Relaxed structures from a DFT study of a neutral Mg atom on Ga's site in clean GaN(10-10), strained by −3.0% in its plane

They can include metastable forms and reference structures, such as a clean host or a free molecule. Learned potentials proposed many of the starting structures, and made any amorphous part.

A slab (Ga79H16MgN80, net moment 1 μB), relaxed in r2SCAN+rVV10 with the first 48 atoms held:
176
Lattice="12.3264 0 0 0 10.0378 0 0 0 27.5" pbc="T T F"
H 0 4.526 6
H 3.082 4.526 6
H 6.163 4.526 6
H 9.245 4.526 6
H 0 9.545 6
H 3.082 9.545 6
H 6.163 9.545 6
H 9.245 9.545 6
H 0 2.208 6.532
H 3.082 2.208 6.532
H 6.163 2.208 6.532
H 9.245 2.208 6.532
H 0 7.226 6.532
H 3.082 7.226 6.532
H 6.163 7.226 6.532
H 9.245 7.226 6.532
Ga 0 0 7.491
Ga 3.082 0 7.491
Ga 6.163 0 7.491
Ga 9.245 0 7.491
N 0 1.891 7.491
N 3.082 1.891 7.491
N 6.163 1.891 7.491
N 9.245 1.891 7.491
Ga 0 5.019 7.491
Ga 3.082 5.019 7.491
Ga 6.163 5.019 7.491
Ga 9.245 5.019 7.491
N 0 6.91 7.491
N 3.082 6.91 7.491
N 6.163 6.91 7.491
N 9.245 6.91 7.491
Ga 1.541 2.509 8.427
Ga 4.622 2.509 8.427
Ga 7.704 2.509 8.427
Ga 10.786 2.509 8.427
N 1.541 4.4 8.427
N 4.622 4.4 8.427
N 7.704 4.4 8.427
N 10.786 4.4 8.427
Ga 1.541 7.528 8.427
Ga 4.622 7.528 8.427
Ga 7.704 7.528 8.427
Ga 10.786 7.528 8.427
N 1.541 9.419 8.427
N 4.622 9.419 8.427
N 7.704 9.419 8.427
N 10.786 9.419 8.427
N 1.541 1.882 10.243
N 4.622 1.882 10.242
N 7.704 1.882 10.243
N 10.786 1.882 10.243
N 1.54 6.901 10.243
N 4.622 6.901 10.243
N 7.704 6.901 10.243
N 10.786 6.901 10.244
Ga 1.54 4.979 10.266
Ga 4.622 4.979 10.265
Ga 7.705 4.979 10.266
Ga 10.786 4.979 10.266
Ga 1.54 9.998 10.265
Ga 4.622 9.998 10.265
Ga 7.705 9.998 10.265
Ga 10.786 9.998 10.265
Ga 0 2.477 11.224
Ga 3.082 2.476 11.223
Ga 6.163 2.476 11.223
Ga 9.245 2.477 11.224
N 3.081 4.392 11.248
N 6.164 4.392 11.248
Ga 0 7.495 11.225
Ga 3.081 7.495 11.223
Ga 6.164 7.495 11.223
Ga 9.245 7.495 11.225
N -0.001 9.411 11.249
N 3.081 9.41 11.247
N 6.164 9.41 11.247
N 9.245 9.411 11.249
N 0 4.392 11.251
N 9.245 4.392 11.251
N 0 1.881 13.056
N 3.082 1.88 13.055
N 6.163 1.88 13.055
N 9.245 1.881 13.056
Ga 0 4.982 13.087
Ga 3.081 4.981 13.083
Ga 6.164 4.981 13.083
Ga 9.245 4.982 13.087
N 0.001 6.899 13.059
N 3.081 6.898 13.057
N 6.164 6.898 13.057
N 9.244 6.899 13.059
Ga 3.08 10.002 13.081
Ga 6.165 10.002 13.081
Ga 9.246 10.002 13.084
Ga 12.325 10.002 13.084
Ga 1.542 2.478 14.027
Ga 4.622 2.474 14.028
Ga 7.702 2.478 14.027
Ga 10.786 2.479 14.025
Ga 1.542 7.497 14.027
Ga 4.622 7.499 14.021
Ga 7.703 7.497 14.027
Ga 10.786 7.498 14.025
N 1.542 4.393 14.062
N 4.622 4.389 14.054
N 7.702 4.393 14.062
N 10.786 4.393 14.063
N 1.54 9.41 14.056
N 4.622 9.411 14.053
N 7.705 9.41 14.056
N 10.786 9.411 14.062
N 1.548 1.884 15.86
N 4.622 1.878 15.863
N 7.697 1.884 15.86
N 10.786 1.879 15.862
Ga 1.538 4.971 15.911
Ga 4.622 4.972 15.895
Ga 7.707 4.971 15.911
Ga 10.786 4.975 15.914
N 1.541 6.892 15.868
N 4.622 6.89 15.859
N 7.704 6.892 15.868
N 10.786 6.897 15.865
Ga 1.538 10.004 15.901
Ga 4.622 9.999 15.898
Ga 7.706 10.004 15.901
Ga 10.786 9.999 15.911
Ga 0.003 2.487 16.801
Ga 3.095 2.488 16.835
Ga 6.15 2.488 16.835
Ga 9.242 2.487 16.801
Ga 0 7.519 16.798
Ga 3.085 7.498 16.8
Ga 6.159 7.498 16.8
Ga 9.245 7.519 16.798
N 0.001 4.396 16.884
N 3.09 4.405 16.879
N 6.155 4.405 16.879
N 9.244 4.396 16.884
N 0.002 9.424 16.882
N 3.082 9.4 16.856
N 6.163 9.4 16.856
N 9.242 9.424 16.882
N 3.032 1.869 18.65
N 6.212 1.869 18.65
N 9.26 1.869 18.685
N 12.311 1.869 18.685
N 0 6.884 18.673
N 3.117 6.884 18.711
N 6.128 6.884 18.711
N 9.245 6.884 18.673
Ga 3.031 10.022 18.736
Ga 6.214 10.022 18.736
Ga 3.084 4.953 18.775
Ga 6.161 4.953 18.775
Ga 9.246 4.98 18.802
Ga 12.325 4.98 18.802
Ga -0.001 9.999 18.811
Ga 9.246 9.999 18.811
Ga 1.539 2.655 19.382
Ga 7.706 2.655 19.382
Ga 10.786 2.653 19.417
Ga 1.545 7.644 19.408
Ga 7.7 7.644 19.408
Ga 10.786 7.66 19.408
Ga 4.622 7.771 19.409
N 4.622 4.229 19.612
N 1.547 4.438 19.712
N 7.698 4.438 19.712
N 10.786 4.431 19.717
N 1.544 9.421 19.706
N 7.701 9.421 19.706
N 10.786 9.435 19.715
N 4.622 9.569 19.683
Mg 4.622 2.197 19.784

A slab (Ga79H16MgN80, net moment 1 μB), relaxed in r2SCAN+rVV10 with the first 48 atoms held:
176
Lattice="12.3264 0 0 0 10.0378 0 0 0 27.5" pbc="T T F"
H 0 4.526 6
H 3.082 4.526 6
H 6.163 4.526 6
H 9.245 4.526 6
H 0 9.545 6
H 3.082 9.545 6
H 6.163 9.545 6
H 9.245 9.545 6
H 0 2.208 6.532
H 3.082 2.208 6.532
H 6.163 2.208 6.532
H 9.245 2.208 6.532
H 0 7.226 6.532
H 3.082 7.226 6.532
H 6.163 7.226 6.532
H 9.245 7.226 6.532
Ga 0 0 7.491
Ga 3.082 0 7.491
Ga 6.163 0 7.491
Ga 9.245 0 7.491
N 0 1.891 7.491
N 3.082 1.891 7.491
N 6.163 1.891 7.491
N 9.245 1.891 7.491
Ga 0 5.019 7.491
Ga 3.082 5.019 7.491
Ga 6.163 5.019 7.491
Ga 9.245 5.019 7.491
N 0 6.91 7.491
N 3.082 6.91 7.491
N 6.163 6.91 7.491
N 9.245 6.91 7.491
Ga 1.541 2.509 8.427
Ga 4.622 2.509 8.427
Ga 7.704 2.509 8.427
Ga 10.786 2.509 8.427
N 1.541 4.4 8.427
N 4.622 4.4 8.427
N 7.704 4.4 8.427
N 10.786 4.4 8.427
Ga 1.541 7.528 8.427
Ga 4.622 7.528 8.427
Ga 7.704 7.528 8.427
Ga 10.786 7.528 8.427
N 1.541 9.419 8.427
N 4.622 9.419 8.427
N 7.704 9.419 8.427
N 10.786 9.419 8.427
N 1.541 1.882 10.243
N 4.622 1.882 10.243
N 7.704 1.882 10.244
N 10.785 1.882 10.244
N 1.541 6.9 10.243
N 4.622 6.9 10.243
N 7.704 6.901 10.243
N 10.785 6.901 10.243
Ga 1.541 4.979 10.265
Ga 4.622 4.979 10.265
Ga 7.704 4.979 10.265
Ga 10.786 4.979 10.265
Ga 1.541 9.998 10.266
Ga 4.622 9.998 10.266
Ga 7.705 9.998 10.265
Ga 10.785 9.998 10.265
Ga 0 2.476 11.224
Ga 3.082 2.476 11.225
Ga 6.163 2.477 11.224
Ga 9.245 2.476 11.225
N 0 4.392 11.248
N 3.082 4.391 11.248
N 6.163 4.392 11.248
N 9.245 4.392 11.249
Ga 0 7.495 11.223
Ga 3.082 7.495 11.223
Ga 6.163 7.495 11.223
Ga 9.245 7.496 11.223
N 3.082 9.411 11.248
N 6.165 9.411 11.247
N 12.325 9.411 11.248
N 9.245 9.411 11.252
N 0 1.881 13.058
N 3.082 1.879 13.058
N 6.163 1.881 13.058
N 9.245 1.881 13.061
Ga 0.001 4.982 13.083
Ga 3.082 4.982 13.084
Ga 6.162 4.982 13.083
Ga 9.245 4.982 13.084
N 0 6.898 13.056
N 3.082 6.899 13.056
N 6.164 6.898 13.055
N 9.245 6.899 13.057
Ga 0 10.002 13.082
Ga 3.081 9.999 13.085
Ga 6.164 10.002 13.082
Ga 9.245 10.002 13.087
Ga 1.543 2.477 14.029
Ga 4.621 2.477 14.028
Ga 7.702 2.479 14.026
Ga 10.787 2.479 14.026
Ga 1.541 7.499 14.024
Ga 4.622 7.499 14.023
Ga 7.703 7.498 14.021
Ga 10.787 7.498 14.022
N 1.541 4.391 14.056
N 4.623 4.391 14.056
N 7.704 4.392 14.058
N 10.786 4.392 14.058
N 1.536 9.412 14.054
N 4.628 9.412 14.054
N 7.703 9.411 14.063
N 10.786 9.411 14.063
N 1.544 1.878 15.867
N 4.619 1.879 15.866
N 7.703 1.877 15.868
N 10.787 1.877 15.869
Ga 1.542 4.974 15.905
Ga 4.621 4.974 15.904
Ga 7.701 4.976 15.905
Ga 10.789 4.976 15.905
N 1.538 6.891 15.86
N 4.625 6.891 15.859
N 7.703 6.898 15.862
N 10.787 6.898 15.862
Ga 1.558 9.994 15.909
Ga 4.605 9.994 15.908
Ga 7.698 9.997 15.909
Ga 10.792 9.997 15.91
Ga 0.007 2.487 16.806
Ga 3.082 2.489 16.826
Ga 6.157 2.488 16.805
Ga 9.245 2.499 16.798
Ga 0.005 7.514 16.795
Ga 3.082 7.526 16.79
Ga 6.158 7.514 16.794
Ga 9.245 7.508 16.795
N 0 4.393 16.874
N 3.082 4.406 16.873
N 6.164 4.393 16.874
N 9.245 4.403 16.873
N 0.006 9.422 16.889
N 3.082 9.407 16.857
N 6.157 9.422 16.887
N 9.244 9.416 16.875
N 0.013 1.859 18.696
N 3.082 1.918 18.697
N 6.15 1.859 18.695
N 9.245 1.862 18.679
N 3.081 6.903 18.681
N 6.172 6.878 18.665
N 9.245 6.882 18.68
N 12.318 6.878 18.666
Ga 3.082 4.985 18.788
Ga 6.169 4.974 18.787
Ga 9.245 4.97 18.793
Ga 12.321 4.974 18.787
Ga 0.023 9.988 18.804
Ga 6.14 9.989 18.8
Ga 9.244 10 18.772
Mg 3.081 9.994 18.854
Ga 7.699 2.634 19.414
Ga 10.791 2.634 19.414
Ga 1.552 2.671 19.423
Ga 4.611 2.672 19.423
Ga 1.53 7.628 19.442
Ga 4.634 7.626 19.441
Ga 7.701 7.652 19.407
Ga 10.789 7.652 19.408
N 7.706 4.413 19.698
N 10.784 4.413 19.698
N 1.535 4.456 19.71
N 4.629 4.457 19.71
N 7.708 9.433 19.713
N 10.779 9.434 19.712
N 1.459 9.376 19.873
N 4.707 9.375 19.874

A slab (Ga79H16MgN80, net moment 1 μB), relaxed in r2SCAN+rVV10 with the first 48 atoms held:
176
Lattice="12.3264 0 0 0 10.0378 0 0 0 27.5" pbc="T T F"
H 0 4.526 6
H 3.082 4.526 6
H 6.163 4.526 6
H 9.245 4.526 6
H 0 9.545 6
H 3.082 9.545 6
H 6.163 9.545 6
H 9.245 9.545 6
H 0 2.208 6.532
H 3.082 2.208 6.532
H 6.163 2.208 6.532
H 9.245 2.208 6.532
H 0 7.226 6.532
H 3.082 7.226 6.532
H 6.163 7.226 6.532
H 9.245 7.226 6.532
Ga 0 0 7.491
Ga 3.082 0 7.491
Ga 6.163 0 7.491
Ga 9.245 0 7.491
N 0 1.891 7.491
N 3.082 1.891 7.491
N 6.163 1.891 7.491
N 9.245 1.891 7.491
Ga 0 5.019 7.491
Ga 3.082 5.019 7.491
Ga 6.163 5.019 7.491
Ga 9.245 5.019 7.491
N 0 6.91 7.491
N 3.082 6.91 7.491
N 6.163 6.91 7.491
N 9.245 6.91 7.491
Ga 1.541 2.509 8.427
Ga 4.622 2.509 8.427
Ga 7.704 2.509 8.427
Ga 10.786 2.509 8.427
N 1.541 4.4 8.427
N 4.622 4.4 8.427
N 7.704 4.4 8.427
N 10.786 4.4 8.427
Ga 1.541 7.528 8.427
Ga 4.622 7.528 8.427
Ga 7.704 7.528 8.427
Ga 10.786 7.528 8.427
N 1.541 9.419 8.427
N 4.622 9.419 8.427
N 7.704 9.419 8.427
N 10.786 9.419 8.427
N 1.541 1.881 10.242
N 4.622 1.881 10.242
N 7.706 1.882 10.241
N 10.783 1.882 10.241
N 1.541 6.9 10.243
N 4.622 6.9 10.243
N 7.705 6.901 10.244
N 10.785 6.901 10.244
Ga 1.542 4.978 10.266
Ga 4.622 4.978 10.266
Ga 7.704 4.979 10.266
Ga 10.786 4.979 10.266
Ga 1.541 9.998 10.266
Ga 4.622 9.998 10.266
Ga 7.703 9.998 10.266
Ga 10.786 9.998 10.266
Ga -0.001 2.477 11.22
Ga 3.082 2.474 11.227
Ga 6.164 2.477 11.22
Ga 9.245 2.476 11.226
N 0 4.393 11.248
N 3.082 4.39 11.248
N 6.164 4.393 11.248
N 9.245 4.392 11.25
Ga 0.001 7.495 11.224
Ga 3.082 7.494 11.226
Ga 6.162 7.495 11.224
Ga 9.245 7.496 11.224
N 3.082 9.41 11.25
N 0 9.41 11.25
N 6.163 9.41 11.25
N 9.245 9.412 11.252
N 6.168 1.882 13.046
N 12.322 1.882 13.046
N 3.082 1.881 13.056
N 9.245 1.882 13.062
Ga 0.004 4.979 13.085
Ga 3.082 4.974 13.086
Ga 6.159 4.979 13.085
Ga 9.245 4.982 13.084
N 3.082 6.892 13.056
N 6.165 6.897 13.057
N 9.245 6.9 13.059
N 12.325 6.897 13.057
Ga 0.006 10.005 13.086
Ga 3.082 10.002 13.087
Ga 6.157 10.005 13.086
Ga 9.245 10.004 13.087
Ga 1.538 2.472 14.038
Ga 4.626 2.472 14.038
Ga 7.699 2.475 14.028
Ga 10.791 2.475 14.028
Ga 1.543 7.492 14.025
Ga 4.621 7.492 14.025
Ga 7.702 7.5 14.023
Ga 10.787 7.5 14.023
N 1.54 4.393 14.062
N 4.624 4.393 14.062
N 7.704 4.391 14.06
N 10.785 4.391 14.06
N 1.543 9.401 14.059
N 4.62 9.401 14.059
N 7.702 9.414 14.064
N 10.788 9.414 14.064
N 1.484 1.856 15.829
N 4.68 1.856 15.829
N 7.714 1.882 15.874
N 10.776 1.882 15.874
Ga 1.564 4.965 15.918
Ga 4.6 4.965 15.918
Ga 7.7 4.978 15.902
Ga 10.79 4.978 15.902
N 1.54 6.901 15.866
N 4.623 6.901 15.866
N 7.705 6.897 15.863
N 10.785 6.897 15.863
Ga 1.538 10.009 15.906
Ga 4.625 10.009 15.906
Ga 7.699 10.003 15.91
Ga 10.791 10.003 15.91
Ga 0.014 2.489 16.798
Ga 6.15 2.489 16.798
Ga 9.245 2.501 16.805
Ga 0.002 7.512 16.799
Ga 3.082 7.521 16.809
Ga 6.161 7.512 16.799
Ga 9.245 7.513 16.798
Mg 3.082 2.421 16.874
N 3.082 4.433 16.9
N 6.167 4.399 16.879
N 9.245 4.407 16.88
N 12.323 4.399 16.879
N 3.082 9.438 16.911
N 6.167 9.414 16.891
N 9.245 9.418 16.878
N 12.323 9.414 16.891
N 0.013 1.866 18.7
N 6.151 1.866 18.7
N 9.245 1.863 18.685
N 3.082 6.882 18.691
N 6.173 6.875 18.677
N 9.245 6.883 18.683
N 12.317 6.875 18.677
Ga 0 4.97 18.78
Ga 3.082 4.967 18.765
Ga 6.163 4.97 18.78
Ga 9.245 4.977 18.788
Ga 0.011 9.994 18.801
Ga 6.152 9.994 18.801
Ga 9.245 9.995 18.786
N 3.082 1.835 18.883
Ga 3.082 9.988 18.865
Ga 7.699 2.632 19.414
Ga 10.79 2.632 19.414
Ga 1.535 7.626 19.425
Ga 4.628 7.626 19.425
Ga 7.703 7.659 19.412
Ga 10.787 7.659 19.412
Ga 1.544 2.647 19.481
Ga 4.62 2.647 19.481
N 1.535 4.441 19.721
N 4.628 4.441 19.721
N 7.706 4.413 19.706
N 10.784 4.413 19.706
N 1.524 9.399 19.739
N 4.639 9.399 19.739
N 7.706 9.438 19.708
N 10.783 9.438 19.708

A slab (Ga79H16MgN80, net moment 1 μB), relaxed in r2SCAN+rVV10 with the first 48 atoms held:
176
Lattice="12.3264 0 0 0 10.0378 0 0 0 27.5" pbc="T T F"
H 0 4.526 6
H 3.082 4.526 6
H 6.163 4.526 6
H 9.245 4.526 6
H 0 9.545 6
H 3.082 9.545 6
H 6.163 9.545 6
H 9.245 9.545 6
H 0 2.208 6.532
H 3.082 2.208 6.532
H 6.163 2.208 6.532
H 9.245 2.208 6.532
H 0 7.226 6.532
H 3.082 7.226 6.532
H 6.163 7.226 6.532
H 9.245 7.226 6.532
Ga 0 0 7.491
Ga 3.082 0 7.491
Ga 6.163 0 7.491
Ga 9.245 0 7.491
N 0 1.891 7.491
N 3.082 1.891 7.491
N 6.163 1.891 7.491
N 9.245 1.891 7.491
Ga 0 5.019 7.491
Ga 3.082 5.019 7.491
Ga 6.163 5.019 7.491
Ga 9.245 5.019 7.491
N 0 6.91 7.491
N 3.082 6.91 7.491
N 6.163 6.91 7.491
N 9.245 6.91 7.491
Ga 1.541 2.509 8.427
Ga 4.622 2.509 8.427
Ga 7.704 2.509 8.427
Ga 10.786 2.509 8.427
N 1.541 4.4 8.427
N 4.622 4.4 8.427
N 7.704 4.4 8.427
N 10.786 4.4 8.427
Ga 1.541 7.528 8.427
Ga 4.622 7.528 8.427
Ga 7.704 7.528 8.427
Ga 10.786 7.528 8.427
N 1.541 9.419 8.427
N 4.622 9.419 8.427
N 7.704 9.419 8.427
N 10.786 9.419 8.427
N 1.539 1.884 10.244
N 4.622 1.881 10.243
N 7.706 1.884 10.244
N 10.786 1.883 10.245
N 1.539 6.899 10.243
N 4.622 6.901 10.244
N 7.706 6.899 10.243
N 10.786 6.901 10.245
Ga 1.542 4.979 10.266
Ga 4.622 4.979 10.267
Ga 7.703 4.979 10.266
Ga 10.786 4.98 10.267
Ga 1.537 10 10.262
Ga 4.622 9.995 10.266
Ga 7.708 10 10.262
Ga 10.786 9.998 10.267
Ga 0.001 2.477 11.226
Ga 3.083 2.475 11.226
Ga 6.162 2.475 11.226
Ga 9.244 2.477 11.226
N 3.081 4.39 11.248
N 6.164 4.39 11.248
Ga 0.001 7.496 11.225
Ga 3.081 7.497 11.225
Ga 6.164 7.497 11.225
Ga 9.244 7.496 11.225
N 3.072 9.411 11.234
N 6.173 9.411 11.234
N 0 4.393 11.252
N 9.245 4.393 11.252
N -0.001 9.411 11.252
N 9.246 9.411 11.252
N 0 1.881 13.062
N 3.082 1.882 13.058
N 6.163 1.882 13.058
N 9.245 1.881 13.062
Ga 0.003 4.984 13.087
Ga 3.083 4.978 13.085
Ga 6.162 4.978 13.085
Ga 9.242 4.984 13.087
N 0.001 6.901 13.062
N 3.075 6.891 13.056
N 6.169 6.891 13.056
N 9.244 6.901 13.062
Ga 0.005 10.002 13.087
Ga 3.093 9.998 13.075
Ga 6.152 9.998 13.075
Ga 9.24 10.002 13.087
Ga 1.546 2.475 14.028
Ga 4.622 2.473 14.045
Ga 7.699 2.475 14.028
Ga 10.786 2.482 14.025
Ga 1.546 7.501 14.027
Ga 4.622 7.509 14.013
Ga 7.699 7.501 14.027
Ga 10.786 7.499 14.025
N 4.622 9.391 13.984
N 1.54 4.389 14.065
N 4.622 4.399 14.061
N 7.705 4.389 14.065
N 10.786 4.396 14.063
N 1.542 9.415 14.068
N 7.702 9.415 14.068
N 10.786 9.413 14.062
N 1.54 1.881 15.873
N 4.622 1.931 15.874
N 7.704 1.881 15.873
N 10.786 1.883 15.869
Ga 1.543 4.976 15.91
Ga 4.622 4.976 15.912
Ga 7.701 4.976 15.91
Ga 10.786 4.979 15.908
N 1.539 6.893 15.868
N 4.622 6.907 15.874
N 7.705 6.893 15.868
N 10.786 6.899 15.87
Ga 1.554 9.998 15.918
Mg 4.622 9.97 15.909
Ga 7.691 9.998 15.918
Ga 10.786 10.003 15.901
Ga 0.003 2.496 16.805
Ga 3.095 2.495 16.805
Ga 6.15 2.495 16.805
Ga 9.242 2.496 16.805
Ga 0.004 7.515 16.801
Ga 3.077 7.516 16.82
Ga 6.168 7.516 16.82
Ga 9.241 7.515 16.801
N 3.076 4.411 16.896
N 6.169 4.411 16.896
N 9.246 4.401 16.883
N 12.325 4.401 16.883
N 9.255 9.422 16.886
N 12.316 9.422 16.886
N 3.009 9.393 16.963
N 6.236 9.393 16.963
N 0.001 1.861 18.689
N 3.078 1.861 18.702
N 6.167 1.861 18.702
N 9.244 1.861 18.689
N 0.003 6.885 18.686
N 3.082 6.877 18.713
N 6.163 6.877 18.713
N 9.242 6.885 18.686
Ga 0.002 4.976 18.796
Ga 3.083 4.972 18.809
Ga 6.162 4.972 18.809
Ga 9.243 4.976 18.796
Ga 0.005 9.992 18.793
Ga 3.074 9.992 18.811
Ga 6.171 9.992 18.811
Ga 9.24 9.992 18.793
Ga 1.541 2.64 19.424
Ga 4.622 2.631 19.429
Ga 7.704 2.64 19.424
Ga 10.786 2.639 19.417
Ga 1.541 7.657 19.43
Ga 4.622 7.659 19.435
Ga 7.703 7.657 19.43
Ga 10.786 7.653 19.415
N 1.536 4.419 19.717
N 4.622 4.41 19.72
N 7.709 4.419 19.717
N 10.786 4.418 19.705
N 4.622 9.439 19.742
N 10.786 9.434 19.715
N 1.526 9.435 19.757
N 7.719 9.435 19.756

A slab (Ga79H16MgN80, net moment 1 μB), relaxed in r2SCAN+rVV10 with the first 48 atoms held:
176
Lattice="12.3264 0 0 0 10.0378 0 0 0 27.5" pbc="T T F"
H 0 4.526 6
H 3.082 4.526 6
H 6.163 4.526 6
H 9.245 4.526 6
H 0 9.545 6
H 3.082 9.545 6
H 6.163 9.545 6
H 9.245 9.545 6
H 0 2.208 6.532
H 3.082 2.208 6.532
H 6.163 2.208 6.532
H 9.245 2.208 6.532
H 0 7.226 6.532
H 3.082 7.226 6.532
H 6.163 7.226 6.532
H 9.245 7.226 6.532
Ga 0 0 7.491
Ga 3.082 0 7.491
Ga 6.163 0 7.491
Ga 9.245 0 7.491
N 0 1.891 7.491
N 3.082 1.891 7.491
N 6.163 1.891 7.491
N 9.245 1.891 7.491
Ga 0 5.019 7.491
Ga 3.082 5.019 7.491
Ga 6.163 5.019 7.491
Ga 9.245 5.019 7.491
N 0 6.91 7.491
N 3.082 6.91 7.491
N 6.163 6.91 7.491
N 9.245 6.91 7.491
Ga 1.541 2.509 8.427
Ga 4.622 2.509 8.427
Ga 7.704 2.509 8.427
Ga 10.786 2.509 8.427
N 1.541 4.4 8.427
N 4.622 4.4 8.427
N 7.704 4.4 8.427
N 10.786 4.4 8.427
Ga 1.541 7.528 8.427
Ga 4.622 7.528 8.427
Ga 7.704 7.528 8.427
Ga 10.786 7.528 8.427
N 1.541 9.419 8.427
N 4.622 9.419 8.427
N 7.704 9.419 8.427
N 10.786 9.419 8.427
N 1.54 1.886 10.244
N 4.623 1.886 10.244
N 7.705 1.883 10.246
N 10.785 1.883 10.246
N 1.534 6.891 10.243
N 4.629 6.891 10.243
N 7.704 6.902 10.247
N 10.785 6.902 10.247
Ga 1.542 4.975 10.267
Ga 4.622 4.975 10.267
Ga 7.701 4.98 10.267
Ga 10.788 4.979 10.267
Ga 1.553 9.995 10.264
Ga 4.61 9.995 10.264
Ga 7.699 9.998 10.267
Ga 10.79 9.998 10.267
Ga 0.004 2.471 11.229
Ga 3.082 2.47 11.245
Ga 6.159 2.471 11.229
Ga 9.245 2.479 11.225
Ga 0.005 7.499 11.227
Ga 3.082 7.506 11.215
Ga 6.158 7.499 11.227
Ga 9.245 7.497 11.226
N 3.082 9.39 11.176
N 3.082 4.399 11.251
N 6.165 4.388 11.255
N 9.245 4.395 11.253
N 12.324 4.388 11.255
N -0.001 9.414 11.258
N 6.164 9.414 11.258
N 9.245 9.413 11.252
N 3.082 1.936 13.067
N 6.166 1.883 13.067
N 9.245 1.886 13.064
N 12.324 1.883 13.067
Ga 0.002 4.981 13.088
Ga 3.082 4.979 13.09
Ga 6.162 4.981 13.088
Ga 9.245 4.984 13.087
N 3.082 6.906 13.067
N 6.167 6.895 13.062
N 9.245 6.901 13.065
N 12.323 6.895 13.062
Ga 0.011 10 13.1
Mg 3.082 9.97 13.089
Ga 6.152 10 13.1
Ga 9.245 10.008 13.081
Ga 1.555 2.474 14.027
Ga 4.609 2.474 14.027
Ga 7.701 2.48 14.031
Ga 10.788 2.48 14.031
Ga 1.536 7.506 14.042
Ga 4.627 7.506 14.042
Ga 7.701 7.503 14.028
Ga 10.789 7.503 14.028
N 1.534 4.4 14.077
N 4.629 4.4 14.077
N 7.706 4.394 14.069
N 10.783 4.394 14.069
N 1.47 9.387 14.132
N 4.693 9.387 14.132
N 7.717 9.416 14.069
N 10.772 9.416 14.07
N 1.538 1.881 15.884
N 4.625 1.881 15.884
N 7.704 1.879 15.876
N 10.785 1.879 15.876
Ga 1.541 4.974 15.919
Ga 4.622 4.974 15.919
Ga 7.702 4.981 15.912
Ga 10.787 4.981 15.912
N 1.541 6.89 15.891
N 4.622 6.89 15.891
N 7.702 6.902 15.874
N 10.787 6.902 15.874
Ga 1.532 9.994 15.922
Ga 4.631 9.994 15.922
Ga 7.701 9.996 15.913
Ga 10.789 9.996 15.913
Ga 0 2.494 16.814
Ga 3.082 2.489 16.814
Ga 6.163 2.494 16.814
Ga 9.245 2.496 16.81
Ga 0.002 7.517 16.814
Ga 3.082 7.515 16.816
Ga 6.161 7.517 16.814
Ga 9.245 7.516 16.808
N 3.082 4.395 16.896
N 6.168 4.4 16.894
N 9.245 4.403 16.887
N 12.322 4.4 16.894
N 3.082 9.422 16.907
N 6.175 9.422 16.918
N 9.245 9.422 16.892
N 12.314 9.422 16.918
N 3.082 1.861 18.704
N 6.165 1.863 18.702
N 9.245 1.863 18.694
N 12.325 1.863 18.702
N 3.082 6.882 18.703
N 6.165 6.882 18.699
N 9.245 6.883 18.691
N 12.325 6.882 18.699
Ga -0.001 4.975 18.806
Ga 3.082 4.974 18.806
Ga 6.164 4.975 18.806
Ga 9.245 4.976 18.801
Ga 3.082 9.992 18.815
Ga 6.166 9.994 18.82
Ga 9.245 9.993 18.806
Ga 12.324 9.994 18.82
Ga 1.541 2.639 19.43
Ga 4.622 2.639 19.43
Ga 7.705 2.64 19.428
Ga 10.784 2.64 19.428
Ga 1.54 7.655 19.432
Ga 4.623 7.655 19.432
Ga 7.706 7.656 19.428
Ga 10.784 7.656 19.428
N 1.54 4.419 19.719
N 4.623 4.419 19.719
N 7.706 4.42 19.717
N 10.783 4.42 19.718
N 1.539 9.434 19.731
N 4.624 9.434 19.731
N 7.71 9.435 19.732
N 10.78 9.435 19.732
